Relaxed structures: R-3c Al2O3(01-12) on Pnma SrCaSi(100)

2 cells of Al2O3(01-12) on 1 of SrCaSi(100), with [01-1-1] along [010]; the film is strained by −4.0% and −4.1% in the plane and +3.8% along its normal. The learned potential PET-MAD placed the film on the substrate, for up to three pairs of terminations. DFT then relaxed up to 6 Å on each side of the interface, with the rest of the substrate held and the rest of the film rigid, and the same atoms of each slab alone.

The interface (40 Al, 12 Ca, 60 O, 12 Si and 12 Sr atoms), relaxed in r2SCAN+rVV10:
136
Lattice="4.911 0 0 0 9.1053 0 0 0 56" pbc="T T F"
Sr 1.228 7.402 7.12
Ca 1.222 3.647 7.752
Si 3.684 5.574 8.364
Si 1.226 0.948 8.94
Ca 3.684 8.548 9.515
Sr 3.685 2.92 10.473
Sr 1.229 6.197 10.847
Ca 1.227 0.663 11.927
Si 3.683 8.139 12.561
Si 1.228 3.587 12.834
Ca 3.683 5.227 13.522
Sr 3.683 1.633 14.541
Sr 1.228 7.472 14.887
Ca 1.228 3.878 15.906
Si 3.683 5.519 16.594
Si 1.228 0.966 16.867
Ca 3.683 8.431 17.555
Sr 3.683 2.92 18.574
Sr 1.228 6.186 18.92
Ca 1.228 0.674 19.939
Si 3.683 8.139 20.628
Si 1.228 3.587 20.9
Ca 3.683 5.227 21.588
Sr 3.683 1.633 22.608
Sr 1.228 7.472 22.953
Ca 1.228 3.878 23.972
Si 3.683 5.519 24.661
Si 1.228 0.966 24.933
Ca 3.688 8.386 25.589
Sr 3.695 2.892 26.601
Sr 1.254 6.077 27.216
Ca 1.237 0.505 27.993
Si 3.685 8.161 28.494
Si 1.234 3.56 29.465
Sr 3.7 1.803 30.112
Ca 3.792 5.808 30.123
Al 1.05 2.506 32.13
O 0.184 0.891 32.196
O 0.12 5.455 32.16
O 2.648 6.22 32.202
O 2.651 1.648 32.271
Al 3.515 0.18 32.706
Al 1.041 6.849 32.685
Al 3.481 4.76 32.769
O 4.519 3.288 33.246
O 2.051 3.797 33.252
O 4.541 7.844 33.282
O 2.071 8.338 33.28
Al 0.714 0.21 34.041
Al 3.072 2.4 34.05
Al 0.688 4.577 34.123
Al 3.149 6.996 34.109
O 3.887 0.825 34.462
O 3.89 5.382 34.487
O 1.431 6.219 34.457
O 1.459 1.703 34.557
O 3.082 3.109 35.814
O 0.62 3.974 35.842
O 3.069 7.658 35.814
O 0.614 8.529 35.796
Al 3.846 0.146 36.171
Al 1.391 2.378 36.198
Al 3.832 4.68 36.203
Al 1.369 6.95 36.173
O 2.451 0.992 36.977
O 4.895 1.526 36.966
O 2.434 5.556 36.952
O 4.889 6.081 36.95
Al 1.042 0.138 37.725
Al 3.497 2.387 37.727
Al 1.042 4.69 37.725
Al 3.497 6.94 37.727
O 1.794 3.095 38.069
O 4.251 3.981 38.068
O 1.794 7.648 38.069
O 4.251 8.533 38.068
O 0.966 0.823 39.444
O 3.423 1.701 39.444
O 0.966 5.375 39.444
O 3.423 6.254 39.444
Al 4.18 0.11 39.785
Al 1.723 2.414 39.787
Al 4.18 4.663 39.785
Al 1.723 6.966 39.787
O 0.325 3.274 40.556
O 2.779 3.806 40.554
O 0.325 7.826 40.556
O 2.779 8.358 40.554
Al 1.38 0.111 41.33
Al 3.836 2.414 41.328
Al 1.38 4.664 41.33
Al 3.836 6.967 41.328
O 4.588 0.819 41.672
O 2.134 1.704 41.671
O 4.588 5.371 41.672
O 2.134 6.257 41.671
O 3.76 3.099 43.047
O 1.306 3.978 43.047
O 3.76 7.652 43.047
O 1.306 8.53 43.047
Al 4.516 0.138 43.39
Al 2.063 2.387 43.388
Al 4.516 4.69 43.39
Al 2.063 6.939 43.388
O 3.119 0.997 44.159
O 0.662 1.529 44.157
O 3.119 5.55 44.159
O 0.662 6.082 44.157
Al 1.719 0.136 44.93
Al 4.174 2.39 44.931
Al 1.719 4.689 44.93
Al 4.174 6.943 44.931
O 2.476 3.1 45.292
O 0.021 3.979 45.291
O 2.476 7.653 45.292
O 0.021 8.531 45.291
O 1.671 0.821 46.622
O 4.126 1.702 46.621
O 1.671 5.374 46.622
O 4.126 6.255 46.621
Al 4.864 0.097 47.031
Al 2.408 2.427 47.031
Al 4.864 4.65 47.031
Al 2.408 6.98 47.031
O 1.01 3.273 47.832
O 3.466 3.802 47.832
O 1.01 7.825 47.832
O 3.466 8.355 47.832
Al 2.046 0.238 48.427
Al 4.503 2.284 48.427
Al 2.046 4.791 48.427
Al 4.503 6.837 48.427
O 2.884 1.704 48.849
O 2.884 6.256 48.849
O 0.43 0.818 48.85
O 0.43 5.371 48.85

The strained slab of R-3c Al2O3(01-12) alone (40 Al and 60 O atoms), relaxed in r2SCAN+rVV10:
100
Lattice="4.911 0 0 0 9.1053 0 0 0 30.24" pbc="T T F"
O 0.233 0.82 6.832
O 2.688 1.706 6.832
O 0.233 5.373 6.832
O 2.689 6.259 6.832
Al 3.523 0.237 7.247
Al 1.067 2.29 7.247
Al 3.523 4.79 7.247
Al 1.068 6.842 7.247
O 4.559 3.275 7.849
O 2.103 3.805 7.848
O 4.559 7.828 7.849
O 2.103 8.357 7.848
Al 0.704 0.101 8.644
Al 3.159 2.426 8.644
Al 0.704 4.654 8.643
Al 3.159 6.979 8.644
O 3.896 0.822 9.054
O 1.44 1.706 9.054
O 3.896 5.375 9.054
O 1.44 6.258 9.054
O 3.093 3.101 10.382
O 0.638 3.979 10.382
O 3.093 7.654 10.382
O 0.638 8.531 10.382
Al 3.852 0.136 10.749
Al 1.396 2.392 10.75
Al 3.852 4.688 10.749
Al 1.396 6.944 10.75
O 2.453 0.999 11.52
O 4.908 1.529 11.52
O 2.453 5.551 11.52
O 4.908 6.082 11.52
Al 1.055 0.139 12.283
Al 3.51 2.389 12.285
Al 1.055 4.692 12.283
Al 3.51 6.941 12.285
O 1.808 3.097 12.627
O 4.264 3.982 12.626
O 1.808 7.649 12.627
O 4.264 8.535 12.626
O 0.979 0.824 14.002
O 3.437 1.703 14.002
O 0.979 5.377 14.002
O 3.437 6.255 14.002
Al 4.193 0.112 14.343
Al 1.736 2.416 14.345
Al 4.193 4.665 14.343
Al 1.736 6.968 14.345
O 0.338 3.275 15.114
O 2.792 3.807 15.112
O 0.338 7.828 15.114
O 2.792 8.36 15.112
Al 1.393 0.113 15.888
Al 3.849 2.416 15.886
Al 1.393 4.665 15.888
Al 3.849 6.968 15.886
O 4.602 0.82 16.23
O 2.147 1.706 16.229
O 4.602 5.373 16.23
O 2.147 6.259 16.229
O 3.773 3.101 17.605
O 1.319 3.979 17.605
O 3.773 7.653 17.605
O 1.319 8.532 17.605
Al 4.53 0.139 17.948
Al 2.076 2.388 17.946
Al 4.53 4.692 17.948
Al 2.076 6.941 17.946
O 3.132 0.999 18.717
O 0.675 1.531 18.715
O 3.132 5.552 18.717
O 0.675 6.083 18.715
Al 1.732 0.137 19.488
Al 4.187 2.392 19.489
Al 1.732 4.69 19.488
Al 4.187 6.945 19.489
O 2.489 3.102 19.85
O 0.034 3.98 19.849
O 2.489 7.654 19.85
O 0.034 8.533 19.849
O 1.684 0.823 21.18
O 4.14 1.704 21.179
O 1.684 5.376 21.18
O 4.14 6.256 21.179
Al 4.877 0.099 21.589
Al 2.421 2.429 21.589
Al 4.877 4.652 21.589
Al 2.421 6.982 21.589
O 1.023 3.274 22.39
O 3.479 3.804 22.39
O 1.023 7.827 22.39
O 3.479 8.357 22.39
Al 2.059 0.24 22.985
Al 4.516 2.286 22.985
Al 2.059 4.793 22.985
Al 4.516 6.838 22.985
O 0.443 0.82 23.408
O 2.898 1.705 23.407
O 0.443 5.373 23.408
O 2.898 6.258 23.407
